Relaxed structures: P6/mmm MgB2(10-11) on Pbca PdSe2(001)

8 cells of MgB2(10-11) on 3 of PdSe2(001), with [1-210] along [010]; the film is strained by −1.2% and −3.8% in the plane and +0.6% along its normal. The learned potential PET-MAD placed the film on the substrate, for up to three pairs of terminations. DFT then relaxed up to 6 Å on each side of the interface, with the rest of the substrate held and the rest of the film rigid, and the same atoms of each slab alone.

The interface (96 B, 48 Mg, 36 Pd and 72 Se atoms), relaxed in r2SCAN+rVV10:
252
Lattice="0 5.9009 0 -17.3303 0 0 0 0 48" pbc="T T F"
Se -13.802 2.279 7.177
Se -8.025 2.279 7.177
Se -2.249 2.279 7.177
Se -12.186 5.23 7.177
Se -6.409 5.23 7.177
Se -0.633 5.23 7.177
Pd -14.415 0.036 7.962
Pd -8.638 0.036 7.962
Pd -2.861 0.036 7.962
Pd -11.576 2.988 7.967
Pd -5.799 2.988 7.967
Pd -0.022 2.988 7.967
Se -16.687 0.716 8.621
Se -10.91 0.716 8.621
Se -5.134 0.716 8.621
Se -15.078 3.667 8.622
Se -9.301 3.667 8.622
Se -3.524 3.667 8.622
Se -13.8 0.692 10.988
Se -8.023 0.692 10.988
Se -2.246 0.692 10.988
Se -12.196 3.641 10.989
Se -6.419 3.641 10.989
Se -0.642 3.641 10.989
Pd -11.553 0 11.693
Pd -5.777 0 11.693
Pd 0 0 11.693
Pd -14.442 2.95 11.693
Pd -8.665 2.95 11.693
Pd -2.888 2.95 11.693
Se -16.684 2.25 12.415
Se -10.907 2.25 12.415
Se -5.131 2.25 12.415
Se -15.088 5.2 12.415
Se -9.311 5.2 12.415
Se -3.534 5.2 12.415
Se -13.796 2.25 14.844
Se -8.019 2.25 14.844
Se -2.242 2.25 14.844
Se -12.2 5.2 14.844
Se -6.423 5.2 14.844
Se -0.646 5.2 14.844
Pd -14.442 0 15.565
Pd -8.665 0 15.565
Pd -2.888 0 15.565
Pd -11.553 2.95 15.565
Pd -5.777 2.95 15.565
Pd 0 2.95 15.565
Se -16.684 0.701 16.287
Se -10.907 0.701 16.287
Se -5.131 0.701 16.287
Se -15.088 3.651 16.287
Se -9.311 3.651 16.287
Se -3.534 3.651 16.287
Se -13.796 0.701 18.716
Se -8.019 0.701 18.716
Se -2.242 0.701 18.716
Se -12.2 3.651 18.716
Se -6.423 3.651 18.716
Se -0.646 3.651 18.716
Pd -11.553 0 19.438
Pd -5.777 0 19.438
Pd 0 0 19.438
Pd -14.442 2.95 19.438
Pd -8.665 2.95 19.438
Pd -2.888 2.95 19.438
Se -16.684 2.25 20.16
Se -10.907 2.25 20.16
Se -5.131 2.25 20.16
Se -15.088 5.2 20.16
Se -9.311 5.2 20.16
Se -3.534 5.2 20.16
Se -13.796 2.25 22.588
Se -8.019 2.25 22.588
Se -2.242 2.25 22.588
Se -12.2 5.2 22.588
Se -6.423 5.2 22.588
Se -0.646 5.2 22.588
Pd -14.442 0 23.31
Pd -8.665 0 23.31
Pd -2.888 0 23.31
Pd -11.553 2.95 23.31
Pd -5.777 2.95 23.31
Pd 0 2.95 23.31
Se -16.656 0.706 24.014
Se -10.908 0.695 24.041
Se -5.135 0.679 24.04
Se -15.089 3.647 24.044
Se -3.545 3.635 24.023
Se -9.335 3.657 24.017
Se -2.028 0.628 25.97
Se -6.72 3.397 26.001
Se -12.439 3.662 26.331
Se -7.974 0.81 26.512
Se -1.181 4.119 26.456
Se -13.952 0.824 26.697
Pd -5.908 5.475 26.913
Pd -3.031 2.61 27.146
Pd -11.652 5.838 27.101
Se -15.393 4.945 27.316
Se -10.948 2.212 27.605
Pd -0.306 0.107 27.74
Pd -8.508 2.897 27.723
Se -5.042 1.579 27.867
Se -9.35 5.201 27.88
Se -17.113 2.499 28.093
Se -4.04 4.556 28.13
Pd -13.761 2.747 28.392
B -9.444 2.751 29.84
B -0.829 2.758 29.842
B -5.189 1.354 29.85
B -5.16 4.292 29.859
B -9.517 5.683 29.874
B -0.831 5.74 29.877
B -13.852 1.317 29.989
Mg -7.523 1.336 30.035
B -13.812 4.238 29.992
Mg -16.16 4.276 29.983
Mg -11.862 5.721 30.007
Mg -3.163 2.787 30.099
Mg -7.498 4.229 30.073
Mg -16.162 1.256 30.184
Mg -11.78 2.767 30.183
Mg -3.146 5.79 30.167
B -9.912 1.278 30.497
B -1.273 1.306 30.523
B -9.924 4.214 30.538
B -1.241 4.252 30.46
B -14.236 5.727 30.491
B -5.644 5.766 30.512
B -14.257 2.787 30.57
B -5.585 2.831 30.561
B -2.302 4.267 31.936
B -6.636 5.744 31.946
B -10.938 1.283 31.955
B -2.304 1.305 31.964
B -15.358 2.778 31.984
B -6.612 2.799 31.966
B -10.95 4.244 31.964
B -15.296 5.721 31.987
Mg -4.739 1.319 32.327
Mg -9.045 2.771 32.337
Mg -0.404 2.788 32.317
Mg -4.734 4.275 32.327
Mg -9.042 5.721 32.32
Mg -0.393 5.722 32.326
Mg -13.372 1.293 32.357
Mg -13.374 4.255 32.361
B -15.824 1.296 32.691
B -7.179 1.318 32.702
B -11.488 2.762 32.705
B -2.835 2.785 32.683
B -15.816 4.259 32.692
B -7.175 4.271 32.709
B -11.484 5.716 32.708
B -2.842 5.729 32.69
B -16.858 1.301 34.097
B -8.193 1.303 34.09
B -12.518 2.776 34.091
B -3.857 2.787 34.084
B -16.856 4.252 34.096
B -8.194 4.256 34.093
B -12.512 5.73 34.094
B -3.86 5.735 34.086
Mg -10.624 1.301 34.484
Mg -1.966 1.305 34.475
Mg -14.963 2.777 34.483
Mg -6.303 2.784 34.476
Mg -10.623 4.25 34.484
Mg -1.966 4.257 34.474
Mg -14.964 5.728 34.486
Mg -6.302 5.733 34.477
B -13.069 1.304 34.866
B -4.404 1.304 34.866
B -8.736 2.779 34.866
B -0.071 2.779 34.866
B -13.069 4.254 34.866
B -4.404 4.254 34.866
B -8.736 5.73 34.866
B -0.071 5.73 34.866
B -14.124 1.303 36.278
B -5.459 1.303 36.278
B -9.792 2.778 36.278
B -1.127 2.778 36.278
B -14.124 4.253 36.278
B -5.459 4.253 36.278
B -9.792 5.728 36.278
B -1.127 5.728 36.278
Mg -16.55 1.305 36.612
Mg -7.885 1.305 36.612
Mg -12.218 2.78 36.612
Mg -3.553 2.78 36.612
Mg -16.55 4.256 36.612
Mg -7.885 4.256 36.612
Mg -12.218 5.731 36.612
Mg -3.553 5.731 36.612
B -10.328 1.304 36.98
B -1.663 1.304 36.98
B -14.661 2.78 36.98
B -5.995 2.78 36.98
B -10.328 4.255 36.98
B -1.663 4.255 36.98
B -14.661 5.73 36.98
B -5.995 5.73 36.98
B -11.379 1.304 38.409
B -2.714 1.304 38.409
B -15.712 2.779 38.409
B -7.046 2.779 38.409
B -11.379 4.254 38.409
B -2.714 4.254 38.409
B -15.712 5.73 38.409
B -7.046 5.73 38.409
Mg -13.797 1.305 38.667
Mg -5.132 1.305 38.667
Mg -9.465 2.78 38.667
Mg -0.799 2.78 38.667
Mg -13.797 4.256 38.667
Mg -5.132 4.256 38.667
Mg -9.465 5.731 38.667
Mg -0.799 5.731 38.667
B -16.185 1.304 39.097
B -7.52 1.304 39.097
B -11.852 2.779 39.097
B -3.187 2.779 39.097
B -16.185 4.254 39.097
B -7.52 4.254 39.097
B -11.852 5.729 39.097
B -3.187 5.729 39.097
B -17.259 1.309 40.635
B -8.594 1.309 40.635
B -12.927 2.784 40.635
B -4.262 2.784 40.635
B -17.259 4.26 40.635
B -8.594 4.26 40.635
B -12.927 5.735 40.635
B -4.262 5.735 40.635
Mg -11.02 1.311 40.902
Mg -2.354 1.311 40.902
Mg -15.352 2.786 40.902
Mg -6.687 2.786 40.902
Mg -11.02 4.262 40.902
Mg -2.354 4.262 40.902
Mg -15.352 5.737 40.902
Mg -6.687 5.737 40.902
B -13.406 1.31 41.033
B -4.741 1.31 41.033
B -9.074 2.785 41.033
B -0.408 2.785 41.033
B -13.406 4.26 41.033
B -4.741 4.26 41.033
B -9.074 5.735 41.033
B -0.408 5.735 41.033

The strained slab of P6/mmm MgB2(10-11) alone (96 B and 48 Mg atoms), relaxed in r2SCAN+rVV10:
144
Lattice="0 5.9009 0 -17.3303 0 0 0 0 24" pbc="T T F"
B -13.935 1.31 6.447
B -5.27 1.31 6.447
B -9.603 2.785 6.447
B -0.938 2.785 6.447
B -13.935 4.26 6.447
B -5.27 4.261 6.447
B -9.603 5.736 6.447
B -0.938 5.736 6.447
Mg -16.324 1.31 6.601
Mg -7.658 1.31 6.601
Mg -11.991 2.785 6.601
Mg -3.326 2.785 6.601
Mg -16.324 4.261 6.601
Mg -7.658 4.261 6.601
Mg -11.991 5.736 6.601
Mg -3.326 5.736 6.601
B -10.064 1.31 6.833
B -1.399 1.31 6.833
B -14.396 2.785 6.833
B -5.731 2.785 6.833
B -10.064 4.26 6.833
B -1.399 4.261 6.832
B -14.397 5.736 6.832
B -5.731 5.736 6.833
B -11.114 1.31 8.438
B -2.449 1.31 8.438
B -15.446 2.785 8.438
B -6.781 2.785 8.438
B -11.114 4.26 8.438
B -2.449 4.26 8.438
B -15.446 5.736 8.438
B -6.781 5.736 8.438
Mg -13.497 1.31 8.835
Mg -4.832 1.31 8.835
Mg -9.164 2.785 8.835
Mg -0.499 2.785 8.835
Mg -13.497 4.26 8.835
Mg -4.832 4.26 8.835
Mg -9.164 5.736 8.835
Mg -0.499 5.736 8.835
B -15.907 1.31 9.105
B -7.242 1.31 9.105
B -11.574 2.785 9.105
B -2.909 2.785 9.105
B -15.907 4.261 9.105
B -7.242 4.261 9.105
B -11.574 5.736 9.105
B -2.909 5.736 9.105
B -16.957 1.31 10.563
B -8.292 1.31 10.563
B -12.624 2.785 10.563
B -3.959 2.785 10.563
B -16.957 4.26 10.563
B -8.292 4.26 10.563
B -12.624 5.736 10.563
B -3.959 5.736 10.563
Mg -10.725 1.31 10.929
Mg -2.059 1.31 10.929
Mg -15.057 2.785 10.929
Mg -6.392 2.785 10.929
Mg -10.725 4.26 10.929
Mg -2.059 4.26 10.929
Mg -15.057 5.736 10.929
Mg -6.392 5.736 10.929
B -13.153 1.31 11.295
B -4.488 1.31 11.295
B -8.82 2.785 11.295
B -0.155 2.785 11.295
B -13.153 4.261 11.295
B -4.488 4.261 11.295
B -8.82 5.736 11.295
B -0.155 5.736 11.295
B -14.208 1.309 12.707
B -5.543 1.309 12.707
B -9.876 2.784 12.707
B -1.211 2.784 12.707
B -14.208 4.259 12.707
B -5.543 4.259 12.707
B -9.876 5.734 12.707
B -1.211 5.734 12.707
Mg -16.634 1.311 13.041
Mg -7.969 1.311 13.041
Mg -12.302 2.787 13.041
Mg -3.637 2.787 13.041
Mg -16.634 4.262 13.041
Mg -7.969 4.262 13.041
Mg -12.302 5.737 13.041
Mg -3.637 5.737 13.041
B -10.412 1.31 13.409
B -1.747 1.31 13.409
B -14.745 2.786 13.409
B -6.08 2.786 13.409
B -10.412 4.261 13.409
B -1.747 4.261 13.409
B -14.745 5.736 13.409
B -6.08 5.736 13.409
B -11.463 1.31 14.838
B -2.798 1.31 14.838
B -15.796 2.785 14.838
B -7.13 2.785 14.838
B -11.463 4.26 14.838
B -2.798 4.26 14.838
B -15.796 5.736 14.838
B -7.13 5.736 14.838
Mg -13.881 1.311 15.096
Mg -5.216 1.311 15.096
Mg -9.549 2.787 15.096
Mg -0.884 2.787 15.096
Mg -13.881 4.262 15.096
Mg -5.216 4.262 15.096
Mg -9.549 5.737 15.096
Mg -0.884 5.737 15.096
B -16.269 1.31 15.526
B -7.604 1.31 15.526
B -11.937 2.785 15.526
B -3.271 2.785 15.526
B -16.269 4.26 15.526
B -7.604 4.26 15.526
B -11.937 5.736 15.526
B -3.271 5.736 15.526
B -8.678 1.315 17.063
B -0.013 1.315 17.063
B -13.011 2.791 17.063
B -4.346 2.791 17.063
B -8.678 4.266 17.063
B -0.013 4.266 17.063
B -13.011 5.741 17.063
B -4.346 5.741 17.063
Mg -11.104 1.317 17.331
Mg -2.438 1.317 17.331
Mg -15.436 2.792 17.331
Mg -6.771 2.792 17.331
Mg -11.104 4.268 17.331
Mg -2.438 4.268 17.331
Mg -15.436 5.743 17.331
Mg -6.771 5.743 17.331
B -13.49 1.316 17.462
B -4.825 1.316 17.462
B -9.158 2.791 17.462
B -0.493 2.791 17.462
B -13.49 4.266 17.462
B -4.825 4.266 17.462
B -9.158 5.741 17.462
B -0.493 5.741 17.462
